Relaxed structures from a DFT study of one Ti atom on free-standing pristine monolayer 1H-MoS2, at 4% biaxial tension

They can include metastable forms and reference structures, such as a clean host or a free molecule. Learned potentials proposed many of the starting structures, and made any amorphous part.

A slab (Mo27S54Ti, net moment 2 μB), relaxed in r2SCAN+rVV10:
82
Lattice="14.8468 8.5718 0 -14.8468 8.5718 0 0 0 17" pbc="T T F"
S -6.612 3.819 6.438
S 6.61 3.819 6.438
S -8.261 6.674 6.446
S -4.957 6.672 6.433
S -1.651 6.656 6.448
S 1.648 6.656 6.448
S 4.955 6.672 6.433
S 8.259 6.674 6.446
S -6.593 9.528 6.433
S -3.302 9.516 6.435
S -0.001 9.509 6.44
S 3.3 9.516 6.435
S 6.591 9.528 6.433
S -4.938 12.385 6.448
S 4.936 12.385 6.447
S -3.308 3.824 6.454
S -0.001 3.786 6.505
S 3.306 3.824 6.454
S 11.564 6.675 6.504
S -9.886 9.525 6.454
S 9.884 9.525 6.454
S -1.655 12.368 6.456
S 1.653 12.368 6.455
S 3.28 15.247 6.504
S -1.644 0.954 6.554
S 1.642 0.954 6.554
S -0.001 15.244 6.558
Mo -3.359 1.942 7.981
Mo 3.357 1.942 7.981
Mo -8.256 4.766 7.958
Mo -4.967 4.78 7.957
Mo -1.659 4.774 7.984
Mo 1.657 4.774 7.984
Mo 4.965 4.78 7.957
Mo 8.253 4.766 7.958
Mo -9.884 7.621 7.984
Mo -6.6 7.625 7.953
Mo -3.306 7.617 7.954
Mo -0.001 7.614 7.96
Mo 3.304 7.617 7.954
Mo 6.598 7.625 7.952
Mo 9.882 7.621 7.984
Mo -8.229 10.485 7.956
Mo -4.948 10.472 7.954
Mo -1.656 10.454 7.96
Mo 1.653 10.454 7.96
Mo 4.946 10.472 7.953
Mo 8.226 10.485 7.956
Mo -3.303 13.315 7.986
Mo -0.001 13.259 7.983
Mo 3.301 13.315 7.985
Mo -0.001 1.921 8.065
Mo -13.177 7.617 8.06
Mo 13.174 7.616 8.06
S -6.613 3.819 9.472
S 6.611 3.819 9.472
S -3.341 3.852 9.489
S -0.001 3.86 9.521
S 3.339 3.852 9.489
S -11.504 6.641 9.518
S 11.501 6.641 9.519
S -8.234 6.666 9.481
S -4.96 6.678 9.471
S -1.658 6.683 9.482
S 1.655 6.683 9.482
S 4.957 6.678 9.471
S 8.232 6.666 9.481
S -9.845 9.537 9.487
S -6.588 9.526 9.471
S -3.308 9.512 9.472
S -0.001 9.506 9.475
S 3.306 9.512 9.471
S 6.586 9.526 9.47
S 9.843 9.538 9.487
S -1.665 12.325 9.492
S 1.663 12.325 9.492
S -4.96 12.366 9.481
S 4.958 12.366 9.48
S -1.792 1.034 9.608
S 1.79 1.034 9.608
S -0.001 15.078 9.608
Ti -0.001 17.141 10.567

A slab (Mo27S54Ti, net moment 2 μB), relaxed in r2SCAN+rVV10:
82
Lattice="14.8468 8.5718 0 -14.8468 8.5718 0 0 0 17" pbc="T T F"
S -3.32 3.822 6.281
S 0 3.828 6.312
S 3.318 3.82 6.282
S 6.605 3.813 6.278
S -8.251 6.668 6.275
S -4.957 6.672 6.277
S -1.661 6.677 6.282
S 1.659 6.678 6.281
S 4.954 6.672 6.278
S 8.248 6.668 6.276
S -13.184 9.514 6.313
S -9.886 9.528 6.282
S -6.597 9.525 6.272
S -3.303 9.527 6.272
S -0.001 9.522 6.275
S 3.3 9.528 6.272
S 6.593 9.524 6.272
S 9.882 9.527 6.281
S 13.18 9.516 6.313
S -4.952 12.378 6.272
S -1.652 12.373 6.278
S 1.649 12.373 6.278
S 4.95 12.378 6.272
S 8.239 12.385 6.278
S -3.304 15.225 6.282
S -0.003 15.216 6.282
S 3.302 15.224 6.281
Mo -0.002 1.905 7.81
Mo 3.341 1.93 7.805
Mo -4.966 4.771 7.799
Mo -1.694 4.787 7.804
Mo 1.693 4.79 7.802
Mo 4.963 4.771 7.799
Mo 8.251 4.762 7.79
Mo -9.894 7.616 7.794
Mo -6.602 7.623 7.79
Mo -3.309 7.633 7.791
Mo -0.001 7.626 7.794
Mo 3.306 7.633 7.792
Mo 6.599 7.623 7.79
Mo 9.891 7.616 7.794
Mo -8.234 10.477 7.792
Mo -4.95 10.477 7.787
Mo -1.653 10.473 7.79
Mo 1.65 10.473 7.79
Mo 4.948 10.477 7.788
Mo 8.231 10.476 7.792
Mo 11.5 10.502 7.802
Mo -3.308 13.319 7.792
Mo -0.002 13.316 7.799
Mo 3.306 13.32 7.792
Mo 6.593 13.334 7.79
Mo -1.651 16.141 7.805
Mo 1.649 16.138 7.802
S -3.332 3.827 9.317
S 3.329 3.829 9.317
S -0.003 3.852 9.295
S -8.248 6.666 9.305
S -4.961 6.68 9.307
S -1.665 6.693 9.306
S 1.662 6.693 9.307
S 4.957 6.68 9.307
S 8.245 6.666 9.305
S -13.161 9.504 9.296
S -9.87 9.523 9.307
S -6.593 9.525 9.306
S -3.305 9.53 9.306
S -0.001 9.526 9.305
S 3.302 9.531 9.306
S 6.59 9.524 9.306
S 9.867 9.524 9.307
S 13.159 9.502 9.297
S -8.233 12.384 9.307
S -4.953 12.375 9.306
S -1.657 12.366 9.307
S 1.655 12.366 9.307
S 4.952 12.375 9.306
S 8.231 12.383 9.307
S -3.317 15.214 9.307
S -0.001 15.202 9.317
S 3.313 15.214 9.307
Ti -0.002 1.906 10.728

A slab (Mo27S54Ti, net moment 2 μB), relaxed in r2SCAN+rVV10:
82
Lattice="14.8468 8.5718 0 -14.8468 8.5718 0 0 0 17" pbc="T T F"
S -8.26 6.647 6.449
S -4.962 6.653 6.44
S 8.259 6.653 6.44
S -6.61 9.508 6.447
S -3.307 9.506 6.435
S -0.001 9.49 6.449
S 3.298 9.49 6.45
S 6.604 9.507 6.435
S 9.908 9.508 6.447
S -1.653 12.35 6.436
S 1.648 12.343 6.441
S 4.95 12.35 6.436
S -4.943 12.362 6.435
S 8.24 12.362 6.435
S -3.289 15.219 6.449
S -3.314 3.787 6.455
S 1.648 6.62 6.506
S -1.659 6.658 6.456
S 4.956 6.658 6.456
S -9.915 9.509 6.503
S 13.213 9.509 6.503
S -8.236 12.359 6.455
S -0.006 15.201 6.455
S 3.303 15.201 6.455
S 0.005 3.788 6.554
S 3.292 3.788 6.554
S -13.198 9.506 6.557
Mo -4.971 4.747 7.958
Mo -1.71 4.776 7.982
Mo 5.007 4.776 7.982
Mo -9.896 7.577 7.986
Mo -6.606 7.6 7.96
Mo -3.317 7.614 7.959
Mo -0.01 7.608 7.986
Mo 3.307 7.607 7.986
Mo 6.614 7.614 7.959
Mo 9.903 7.6 7.96
Mo 1.648 10.448 7.961
Mo -8.234 10.455 7.985
Mo -4.95 10.459 7.954
Mo -1.656 10.451 7.956
Mo 4.953 10.451 7.956
Mo 8.247 10.459 7.954
Mo 11.531 10.455 7.984
Mo -6.579 13.319 7.958
Mo -3.298 13.307 7.955
Mo -0.006 13.288 7.96
Mo 3.303 13.288 7.96
Mo 6.595 13.307 7.955
Mo -1.653 16.149 7.986
Mo 1.648 16.092 7.982
Mo -0.023 1.879 8.059
Mo 1.648 4.754 8.067
Mo -11.526 10.45 8.058
S -3.355 3.799 9.489
S -8.24 6.628 9.482
S -4.964 6.653 9.474
S -1.692 6.686 9.49
S 1.648 6.693 9.522
S 4.989 6.686 9.49
S 8.261 6.654 9.474
S -9.854 9.475 9.518
S -6.584 9.5 9.482
S -3.31 9.512 9.473
S -0.008 9.517 9.483
S 3.305 9.517 9.483
S 6.607 9.512 9.473
S 9.882 9.5 9.482
S 13.151 9.475 9.518
S -1.658 12.346 9.473
S 1.648 12.34 9.476
S 4.955 12.346 9.473
S -8.195 12.372 9.488
S -4.938 12.361 9.472
S 8.235 12.361 9.472
S -3.31 15.2 9.482
S -0.015 15.159 9.492
S 3.312 15.16 9.492
S -0.143 3.867 9.609
S 3.441 3.867 9.608
S -13.198 9.339 9.606
Ti 1.649 2.829 10.565

A slab (Mo27S54Ti, net moment 2 μB), relaxed in r2SCAN+rVV10:
82
Lattice="14.8468 8.5718 0 -14.8468 8.5718 0 0 0 17" pbc="T T F"
S 1.764 1.202 6.553
S 6.613 3.842 6.607
S 3.355 3.929 6.599
S -11.4 6.584 6.572
S -8.151 6.616 6.609
S -4.899 6.602 6.645
S 1.656 6.723 6.641
S 4.935 6.748 6.631
S -9.808 9.548 6.586
S -6.556 9.491 6.61
S -3.29 9.487 6.644
S -3.266 3.719 6.723
S 0.015 3.842 6.656
S -1.625 6.643 6.664
S 8.194 6.679 6.658
S 0.021 9.55 6.699
S 3.281 9.597 6.699
S 6.601 9.572 6.687
S -4.964 12.354 6.672
S 4.93 12.394 6.718
S 8.279 12.354 6.69
S 9.932 9.519 6.754
S -1.643 12.404 6.814
S 1.553 12.465 6.833
S -3.386 15.166 6.762
S 13.217 9.39 6.903
S -0.003 15.362 7.321
Mo -12.75 7.944 7.998
Mo 3.427 2.036 8.11
Mo 4.976 4.835 8.132
Mo -9.756 7.614 8.108
Mo -6.548 7.585 8.142
Mo -8.199 10.489 8.111
Mo 0.14 2.011 8.227
Mo -4.916 4.733 8.205
Mo -8.213 4.765 8.192
Mo -1.622 4.751 8.199
Mo 1.684 4.825 8.153
Mo 8.207 4.753 8.163
Mo -3.286 7.583 8.167
Mo 0.013 7.623 8.184
Mo 9.776 7.578 8.239
Mo 3.293 7.664 8.177
Mo 6.559 7.652 8.177
Mo -4.958 10.426 8.158
Mo -1.687 10.407 8.209
Mo 4.952 10.5 8.22
Mo 8.252 10.479 8.231
Mo 11.572 10.444 8.309
Mo 1.647 10.503 8.261
Mo -3.411 13.265 8.274
Mo 3.31 13.365 8.255
Mo 12.825 7.47 8.52
Mo -0.101 13.218 8.507
S -9.803 9.548 9.612
Ti 0.261 16.478 9.595
S 1.847 1.165 9.721
S -6.581 3.818 9.729
S 6.581 3.807 9.655
S 0.067 3.889 9.714
S 3.372 3.906 9.652
S -4.924 6.648 9.692
S 8.118 6.638 9.713
S -8.177 6.676 9.679
S -1.636 6.66 9.699
S 1.667 6.694 9.696
S 4.932 6.703 9.686
S -11.426 6.782 9.665
S -3.339 9.45 9.697
S -6.597 9.492 9.655
S -0.011 9.49 9.733
S 3.311 9.531 9.738
S 6.589 9.534 9.73
S -5.064 12.288 9.718
S 4.981 12.409 9.736
S -3.27 3.815 9.751
S 9.861 9.504 9.767
S -1.824 12.156 9.813
S -1.53 0.952 9.875
S 11.164 6.53 9.885
S 1.69 12.357 9.854
S -0.737 14.685 10.447

A slab (Mo27S54Ti, net moment 2 μB), relaxed in r2SCAN+rVV10:
82
Lattice="14.8468 8.5718 0 -14.8468 8.5718 0 0 0 17" pbc="T T F"
S -0.004 3.996 6.928
S 3.263 4.04 6.912
S -7.977 6.488 6.905
S 11.256 6.51 6.912
S -11.238 6.588 6.95
S -0.371 15.115 6.925
S 1.654 1.139 6.97
S -3.237 3.757 6.987
S -4.858 6.609 6.977
S 8.119 6.604 6.971
S -1.641 6.728 6.974
S 4.906 6.727 6.977
S 1.625 6.802 6.969
S -10.026 9.432 7.035
S 9.924 9.448 6.989
S 13.28 9.441 7.047
S -6.65 9.466 6.983
S -3.349 9.507 6.975
S 6.614 9.507 6.977
S -0.022 9.596 6.981
S 3.285 9.594 6.982
S -8.333 12.322 6.983
S -5.083 12.292 6.972
S -1.773 12.329 6.991
S 5.026 12.342 6.993
S 8.361 12.276 6.972
S 1.622 12.468 6.996
Mo 0.007 2.212 8.5
Mo 3.24 2.299 8.5
Mo -4.871 4.697 8.5
Mo 8.136 4.7 8.5
Mo -1.631 4.835 8.5
Mo 4.905 4.826 8.5
Mo 1.628 4.927 8.5
Mo -9.486 7.331 8.5
Mo 12.777 7.39 8.5
Mo -6.5 7.539 8.5
Mo 9.753 7.518 8.5
Mo -3.28 7.622 8.5
Mo 6.547 7.62 8.5
Mo -0.014 7.706 8.5
Mo 3.269 7.703 8.5
Mo -11.786 8.346 8.499
Mo -8.302 10.419 8.5
Mo -5.023 10.416 8.5
Mo 8.294 10.406 8.5
Mo 11.592 10.412 8.5
Mo -1.721 10.462 8.5
Mo 4.979 10.466 8.5
Mo 1.631 10.553 8.5
Mo -3.479 13.244 8.5
Mo 6.756 13.232 8.5
Mo -0.139 13.293 8.5
Mo 3.379 13.315 8.5
Ti 0.313 16.739 8.5
S 1.654 1.139 10.03
S -3.237 3.757 10.013
S -11.239 6.588 10.05
S -4.859 6.609 10.023
S 8.119 6.604 10.028
S -1.641 6.728 10.026
S 4.906 6.727 10.023
S 1.625 6.802 10.031
S -10.026 9.432 9.964
S 9.924 9.448 10.011
S 13.28 9.441 9.953
S -6.65 9.466 10.017
S -3.349 9.507 10.025
S 6.614 9.507 10.023
S -0.021 9.596 10.019
S 3.285 9.594 10.018
S -8.333 12.322 10.017
S -5.084 12.292 10.028
S -1.773 12.329 10.009
S 5.026 12.342 10.006
S 8.361 12.276 10.028
S 1.622 12.468 10.004
S -0.004 3.996 10.072
S 3.263 4.04 10.087
S -7.978 6.488 10.095
S 11.256 6.51 10.088
S -0.371 15.115 10.075

A slab (Mo27S54Ti, net moment 2 μB), relaxed in r2SCAN+rVV10:
82
Lattice="14.8468 8.5718 0 -14.8468 8.5718 0 0 0 17" pbc="T T F"
S 1.524 1.449 6.565
S -0.23 15.082 6.645
S -0.114 4.036 6.74
S 13.049 9.549 6.724
S -3.363 3.855 6.796
S 3.301 3.914 6.817
S 11.468 6.637 6.839
S -1.701 6.784 6.821
S 1.623 6.751 6.827
S 9.833 9.472 6.821
S 8.215 6.59 6.876
S -4.962 6.692 6.872
S 4.939 6.655 6.87
S 3.287 9.527 6.89
S 6.602 9.457 6.855
S -3.364 9.57 6.895
S -0.029 9.583 6.884
S -8.286 12.287 6.935
S 8.247 12.339 6.871
S -4.998 12.359 6.916
S -1.701 12.351 6.889
S -8.207 6.592 6.959
S -6.678 9.529 6.962
S 4.988 12.326 6.961
S 1.723 12.395 6.967
S -9.952 9.374 7.075
S -11.64 6.719 7.546
Ti -13.689 8.075 7.694
Mo -0.214 2.112 8.183
Mo -1.725 4.873 8.308
Mo 1.594 4.85 8.318
Mo 13.124 7.67 8.282
Mo 11.478 10.49 8.296
Mo 3.167 2.065 8.365
Mo -4.95 4.756 8.363
Mo 4.919 4.766 8.395
Mo -6.557 7.589 8.447
Mo 3.279 7.621 8.38
Mo 6.596 7.572 8.389
Mo 9.861 7.583 8.372
Mo -3.32 7.662 8.386
Mo -0.036 7.668 8.364
Mo 4.998 10.379 8.411
Mo 8.249 10.417 8.371
Mo -1.7 10.487 8.416
Mo 1.633 10.467 8.428
Mo -6.641 13.295 8.435
Mo -3.332 13.336 8.406
Mo -0.034 13.285 8.381
Mo -8.329 10.427 8.499
Mo -4.994 10.479 8.45
Mo 6.683 13.245 8.462
Mo 3.431 13.106 8.624
Mo -9.647 7.42 8.676
Mo -12.164 7.953 9.578
S 0.235 15.412 9.676
S -1.719 1.013 9.776
S 1.409 1.318 9.775
S -3.307 3.816 9.839
S -0.11 3.926 9.796
S 3.215 3.909 9.884
S -4.889 6.643 9.917
S 8.235 6.638 9.922
S -1.677 6.715 9.881
S 1.604 6.697 9.875
S 4.924 6.66 9.907
S 11.562 6.699 9.874
S 6.64 9.436 9.916
S -3.332 9.533 9.943
S -0.037 9.525 9.921
S 3.293 9.481 9.921
S 9.9 9.498 9.868
S 8.338 12.29 9.92
S -1.678 12.403 9.923
S 6.532 3.788 9.958
S -6.633 9.507 9.978
S 5.12 12.14 10.015
S 1.588 12.332 9.985
S -4.972 12.391 9.951
S -7.971 6.523 10.066
S -10.198 9.406 10.066
S 3.888 14.726 10.435

A slab (Mo27S54Ti, net moment 2 μB), relaxed in r2SCAN+rVV10:
82
Lattice="14.8468 8.5718 0 -14.8468 8.5718 0 0 0 17" pbc="T T F"
S 1.649 0.952 6.51
S 3.318 3.811 6.476
S 6.605 3.813 6.455
S -8.261 6.673 6.461
S -4.961 6.684 6.476
S -1.651 6.667 6.51
S 1.66 6.684 6.476
S 4.959 6.673 6.461
S 8.252 6.668 6.467
S -9.902 9.528 6.467
S -6.606 9.529 6.456
S -3.303 9.52 6.467
S 0.001 9.52 6.467
S 3.304 9.529 6.456
S 6.6 9.528 6.467
S 9.896 9.524 6.51
S -4.951 12.373 6.456
S -1.651 12.369 6.461
S 1.65 12.373 6.456
S 4.94 12.384 6.456
S 8.227 12.383 6.476
S -3.309 15.221 6.476
S 0.008 15.221 6.476
S 3.293 15.239 6.467
S -3.306 3.813 6.557
S 0.005 3.813 6.556
S 13.196 9.518 6.557
Mo -5.021 4.803 8.002
Mo 1.719 4.803 8.002
Mo 4.97 4.768 7.979
Mo -9.901 7.62 7.978
Mo -6.617 7.636 7.979
Mo -3.31 7.638 8
Mo 0.008 7.638 8
Mo 3.315 7.635 7.979
Mo 6.599 7.62 7.978
Mo 9.885 7.602 8
Mo -11.528 10.475 8
Mo -8.247 10.481 7.973
Mo -4.955 10.476 7.973
Mo -1.651 10.475 7.978
Mo 1.653 10.476 7.973
Mo 4.945 10.481 7.973
Mo 8.226 10.475 8
Mo -6.597 13.33 7.973
Mo -3.306 13.311 7.979
Mo 0.005 13.311 7.979
Mo 3.295 13.33 7.973
Mo 6.575 13.34 7.979
Mo -1.651 16.11 8.003
Mo 1.66 16.174 8
Mo 0.034 1.884 8.059
Mo -1.65 4.803 8.059
Mo 11.511 10.455 8.059
S 3.355 3.82 9.505
S -3.418 3.877 9.549
S 0.116 3.876 9.548
S -8.263 6.675 9.493
S -4.988 6.711 9.505
S -1.651 6.729 9.529
S 1.686 6.711 9.506
S 4.961 6.675 9.493
S 8.234 6.651 9.498
S -13.145 9.493 9.529
S -9.879 9.521 9.498
S -6.608 9.536 9.49
S -3.308 9.543 9.498
S 0.006 9.543 9.498
S 3.306 9.536 9.49
S 6.577 9.521 9.498
S 9.843 9.493 9.529
S -8.235 12.382 9.49
S -4.956 12.369 9.49
S -1.651 12.366 9.493
S 1.655 12.369 9.49
S 4.933 12.382 9.49
S 8.19 12.392 9.505
S -3.32 15.184 9.506
S 0.019 15.184 9.506
S 3.311 15.223 9.498
S 13.196 9.388 9.55
Ti -1.651 2.857 10.544

A slab (Mo27S54Ti, net moment 2 μB), relaxed in r2SCAN+rVV10:
82
Lattice="14.8468 8.5718 0 -14.8468 8.5718 0 0 0 17" pbc="T T F"
S 3.388 3.832 6.587
S 0.112 4.059 6.555
S 4.963 6.698 6.607
S 1.704 6.785 6.6
S -13.048 9.441 6.572
S -9.8 9.473 6.609
S -6.549 9.46 6.645
S 0.007 9.58 6.641
S 3.286 9.604 6.63
S -8.207 12.348 6.61
S -4.939 12.344 6.643
S -8.217 6.639 6.69
S -4.916 6.577 6.724
S 8.233 6.639 6.672
S -11.566 6.679 6.717
S -1.635 6.7 6.656
S -3.274 9.501 6.664
S 6.544 9.536 6.657
S -1.628 12.408 6.698
S 4.952 12.429 6.687
S 1.632 12.454 6.698
S -6.564 3.804 6.754
S 11.555 6.689 6.813
S 9.811 9.452 6.761
S -0.096 15.322 6.832
S -3.28 3.676 6.904
S -1.652 1.076 7.32
Mo 0.448 2.228 7.999
Mo 4.998 4.774 8.111
Mo 1.776 4.893 8.111
Mo 3.326 7.691 8.133
Mo -8.197 10.442 8.143
Mo -11.405 10.47 8.109
Mo -8.244 4.764 8.231
Mo -1.51 4.87 8.229
Mo -9.862 7.622 8.192
Mo -6.566 7.59 8.206
Mo -3.272 7.609 8.2
Mo 6.557 7.61 8.163
Mo 0.034 7.683 8.154
Mo -4.936 10.44 8.167
Mo 8.126 10.435 8.238
Mo -1.636 10.481 8.184
Mo 1.643 10.521 8.177
Mo 4.909 10.509 8.176
Mo -6.608 13.283 8.157
Mo -3.337 13.264 8.208
Mo 3.303 13.357 8.219
Mo -4.925 4.73 8.309
Mo 9.786 7.55 8.273
Mo -13.186 7.65 8.255
Mo -0.002 13.36 8.26
Mo 11.175 10.327 8.52
Mo -1.75 16.075 8.506
Ti -1.391 2.194 9.592
S 3.394 3.832 9.613
S 1.772 1.065 9.666
S 0.196 4.022 9.722
S 8.133 6.573 9.717
S -11.516 6.693 9.735
S -8.231 6.675 9.729
S -1.583 6.748 9.715
S 4.932 6.664 9.655
S 1.722 6.763 9.653
S -9.826 9.532 9.68
S -6.573 9.505 9.692
S -3.285 9.519 9.699
S 6.468 9.495 9.712
S 0.018 9.552 9.696
S 3.282 9.56 9.686
S -8.246 12.35 9.655
S -4.988 12.307 9.697
S -1.66 12.347 9.732
S 1.661 12.388 9.737
S 4.939 12.391 9.729
S -4.92 6.673 9.752
S 8.211 12.361 9.767
S -3.473 15.014 9.812
S -3.182 3.811 9.875
S 9.514 9.386 9.885
S 0.041 15.215 9.852
S 12.46 8.972 10.445

A slab (Mo27S54Ti, net moment 2 μB), relaxed in r2SCAN+rVV10:
82
Lattice="14.8468 8.5718 0 -14.8468 8.5718 0 0 0 17" pbc="T T F"
S -1.651 6.926 6.89
S -12.974 9.395 6.89
S 9.672 9.394 6.89
S -3.33 3.827 7
S 0.028 3.826 7
S 3.315 3.792 6.987
S -8.214 6.647 6.98
S 4.912 6.647 6.98
S 8.176 6.613 6.974
S -4.943 6.69 6.987
S 1.642 6.69 6.987
S 11.523 6.661 6.987
S -9.817 9.489 6.974
S -6.574 9.528 6.976
S 3.272 9.528 6.976
S 6.515 9.489 6.974
S 13.196 9.491 7
S -3.311 9.613 6.974
S 0.01 9.613 6.974
S -8.26 12.357 6.976
S -4.966 12.402 6.976
S -1.651 12.422 6.98
S 1.665 12.402 6.976
S 4.958 12.357 6.976
S 8.231 12.364 6.987
S 0.022 15.233 6.987
S 3.37 15.185 6.974
Mo 0.41 1.667 8.5
Ti -1.651 2.857 8.499
Mo 4.946 4.739 8.5
Mo -4.988 4.784 8.5
Mo 1.687 4.784 8.5
Mo -1.651 5.237 8.5
Mo -13.099 7.563 8.5
Mo -9.845 7.588 8.5
Mo -6.579 7.629 8.5
Mo 3.277 7.629 8.5
Mo 6.543 7.588 8.5
Mo 9.797 7.563 8.5
Mo -3.3 7.734 8.5
Mo -0.002 7.734 8.5
Mo 11.134 10.239 8.5
Mo -11.45 10.419 8.5
Mo 8.148 10.419 8.5
Mo -8.212 10.46 8.5
Mo -4.954 10.518 8.5
Mo -1.651 10.539 8.5
Mo 1.653 10.518 8.5
Mo 4.91 10.46 8.5
Mo -6.633 13.31 8.5
Mo -3.319 13.347 8.5
Mo 0.018 13.347 8.5
Mo 3.332 13.31 8.5
Mo 6.6 13.311 8.5
Mo -1.651 16.147 8.5
S -3.329 3.826 10
S 0.027 3.826 9.999
S 3.314 3.792 10.013
S -8.214 6.647 10.02
S 4.912 6.646 10.02
S 8.176 6.613 10.026
S -4.943 6.69 10.013
S 1.642 6.69 10.013
S 11.523 6.661 10.013
S -9.817 9.489 10.026
S -6.574 9.528 10.024
S 3.272 9.528 10.024
S 6.515 9.489 10.026
S 13.196 9.491 10
S -3.311 9.613 10.026
S 0.01 9.613 10.026
S -8.26 12.357 10.024
S -4.966 12.403 10.024
S -1.651 12.422 10.02
S 1.665 12.402 10.024
S 4.958 12.357 10.024
S 8.231 12.364 10.013
S 0.022 15.233 10.013
S 3.369 15.185 10.026
S -1.651 6.926 10.11
S -12.974 9.395 10.11
S 9.672 9.395 10.11

A slab (Mo27S54Ti, net moment 2 μB), relaxed in r2SCAN+rVV10:
82
Lattice="14.8468 8.5718 0 -14.8468 8.5718 0 0 0 17" pbc="T T F"
S 13.933 8.971 6.555
S -0.122 3.809 7.124
S 11.505 6.643 7.146
S -12.816 9.386 7.114
S 3.333 3.789 7.232
S 1.618 6.673 7.248
S 0.172 15.014 7.187
S 6.606 3.819 7.269
S -3.499 4.023 7.279
S -8.233 6.664 7.344
S -1.719 6.748 7.284
S 4.929 6.675 7.27
S 8.215 6.694 7.263
S -5.024 6.763 7.347
S -9.769 9.495 7.287
S -0.016 9.519 7.3
S 3.272 9.505 7.307
S 6.525 9.532 7.319
S -6.584 9.561 7.313
S -3.319 9.552 7.303
S 9.775 9.639 7.334
S -1.641 12.347 7.267
S 1.687 12.307 7.302
S 4.945 12.35 7.344
S -4.963 12.388 7.261
S 3.413 15.145 7.282
Ti -1.913 2.193 7.406
S 8.152 12.405 7.387
Mo 0.37 1.754 8.478
Mo -1.551 16.075 8.493
Mo 1.623 4.729 8.69
Mo 9.885 7.65 8.744
Mo -3.299 13.36 8.739
Mo 1.76 16.121 8.726
Mo 4.943 4.764 8.768
Mo 8.242 4.785 8.78
Mo -1.792 4.87 8.771
Mo -9.859 7.61 8.836
Mo -0.03 7.609 8.8
Mo 3.264 7.59 8.794
Mo 6.561 7.622 8.807
Mo -3.336 7.683 8.846
Mo -11.428 10.435 8.76
Mo 1.635 10.44 8.833
Mo -8.211 10.509 8.823
Mo -4.945 10.522 8.822
Mo -1.665 10.481 8.815
Mo 0.036 13.264 8.791
Mo 3.307 13.283 8.842
Mo -5.079 4.894 8.889
Mo -6.628 7.692 8.867
Mo 4.896 10.442 8.857
Mo 8.104 10.47 8.89
Mo 6.547 13.346 8.888
Mo -3.75 2.231 9.002
S -1.65 1.076 9.678
S -0.022 3.675 10.095
S 3.262 3.804 10.244
S 11.642 6.75 10.167
S -13.113 9.452 10.237
S -0.009 15.261 10.186
S 6.594 3.857 10.312
S 1.614 6.576 10.275
S 4.916 6.639 10.309
S -1.667 6.701 10.343
S 8.265 6.68 10.281
S -9.846 9.536 10.341
S -0.027 9.501 10.336
S -1.673 12.408 10.301
S -4.934 12.455 10.301
S 3.312 15.211 10.327
S -3.415 4.061 10.445
S -8.265 6.699 10.392
S -5.006 6.786 10.4
S 9.748 9.441 10.427
S 3.248 9.459 10.354
S 6.499 9.473 10.39
S -6.588 9.605 10.369
S -3.308 9.58 10.358
S 1.638 12.344 10.356
S 4.905 12.347 10.389
S 8.157 12.404 10.413

A slab (Mo27S54Ti, net moment 2 μB), relaxed in r2SCAN+rVV10:
82
Lattice="14.8468 8.5718 0 -14.8468 8.5718 0 0 0 17" pbc="T T F"
S -12.353 9.161 6.556
S 3.296 3.857 7.149
S 3.608 14.974 7.116
S -0.064 15.339 7.125
S -9.62 9.485 7.19
S 1.682 12.359 7.235
S -0.164 3.859 7.335
S -8.113 6.613 7.285
S -4.927 6.685 7.348
S -1.697 6.726 7.322
S 1.607 6.681 7.267
S 4.933 6.673 7.265
S 8.211 6.668 7.306
S 11.439 6.683 7.286
S -6.519 9.527 7.306
S -0.02 9.535 7.274
S 3.292 9.51 7.273
S 6.571 9.491 7.317
S 9.773 9.538 7.348
S -3.3 9.555 7.31
S 12.91 9.589 7.278
S 5.036 12.282 7.29
S -8.218 12.389 7.271
S -4.956 12.396 7.304
S -1.674 12.403 7.251
S 8.255 12.368 7.347
Ti 0.44 0.552 7.405
S -3.371 3.88 7.389
Mo -11.4 10.447 8.495
Mo 1.963 15.942 8.48
Mo 4.923 4.747 8.742
Mo 1.613 4.756 8.746
Mo -9.785 7.557 8.729
Mo 0.012 13.37 8.692
Mo 8.234 4.771 8.818
Mo -6.554 7.636 8.846
Mo -0.024 7.649 8.811
Mo 3.273 7.61 8.784
Mo 6.559 7.591 8.826
Mo 9.821 7.617 8.848
Mo 13.029 7.687 8.771
Mo 4.937 10.426 8.826
Mo -8.173 10.479 8.794
Mo -4.928 10.506 8.837
Mo -1.645 10.519 8.797
Mo 1.642 10.478 8.772
Mo 3.393 13.249 8.764
Mo 6.623 13.302 8.839
Mo -3.308 13.363 8.803
Mo -4.989 4.798 8.891
Mo -1.72 4.889 8.892
Mo -3.299 7.68 8.86
Mo 8.168 10.464 8.87
Mo 11.365 10.521 8.889
Mo -0.509 2.13 8.999
S 1.539 0.887 9.679
S 0.102 15.323 10.096
S 3.27 3.683 10.169
S -11.446 6.628 10.24
S -9.925 9.518 10.189
S 1.633 12.414 10.248
S 6.561 3.814 10.304
S 1.644 6.643 10.285
S 4.89 6.614 10.304
S -8.22 6.667 10.331
S 11.507 6.663 10.345
S 3.252 9.502 10.316
S 0.004 9.564 10.313
S 4.962 12.328 10.345
S -4.945 12.415 10.339
S -1.592 12.455 10.278
S -3.368 3.875 10.414
S -0.007 3.978 10.428
S 8.193 6.644 10.361
S -4.945 6.719 10.393
S -1.658 6.776 10.393
S 6.532 9.472 10.372
S 9.764 9.512 10.401
S 12.921 9.498 10.444
S -6.575 9.551 10.36
S -3.272 9.599 10.358
S 8.21 12.377 10.395
